Relaxed surfaces of Sr2FeO4 (I4/mmm)

Miller indices refer to the conventional cell with roughly a = 3.9 Å, c = 12.4 Å. A slab's termination, or an adsorbate's site, needn't be the most stable one. Unless it was free, the lattice is the bulk crystal's, which may come from another functional.

A (001) slab (2 Fe, 8 O and 4 Sr atoms, net moment 7.6 μB), relaxed in r2SCAN:
14
Lattice="3.8418 0 0 0 3.8418 0 0 0 25.4316" pbc="T T F"
O 0 0 7.716
Sr 1.921 1.921 7.894
Fe 0 0 9.611
O 1.921 0 9.613
O 0 1.921 9.613
Sr 1.921 1.921 11.392
O 0 0 11.546
O 1.921 1.921 13.886
Sr 0 0 14.039
O 1.921 0 15.818
O 0 1.921 15.818
Fe 1.921 1.921 15.82
Sr 0 0 17.538
O 1.921 1.921 17.716

A (110) slab (4 Fe, 16 O and 8 Sr atoms, net moment 16 μB), relaxed in r2SCAN:
28
Lattice="5.4332 0 0 -2.7166 6.184 0 0 0 26.2663" pbc="T T F"
O 1.476 0 7.936
Fe 0.136 0 9.048
Sr 2.682 1.826 9.08
O -0.043 1.876 9.069
O 2.673 4.308 9.069
Sr -0.035 4.358 9.08
O 4.039 0 10.182
O 1.358 0 10.568
Fe 2.744 0 11.737
O 2.707 1.942 11.748
O -0.01 4.242 11.748
Sr -0.019 1.76 11.779
Sr 2.698 4.424 11.779
O 4.044 0 12.991
O 1.327 0 13.275
Fe 0.027 0 14.53
Sr 2.698 1.76 14.487
O -0.01 1.942 14.519
O 2.707 4.242 14.519
Sr -0.019 4.424 14.487
O 4.075 0 15.699
O 1.323 0 16.084
Fe 2.853 0 17.218
Sr -0.035 1.826 17.186
O 2.673 1.876 17.198
O -0.043 4.308 17.198
Sr 2.682 4.358 17.186
O 4.193 0 18.33
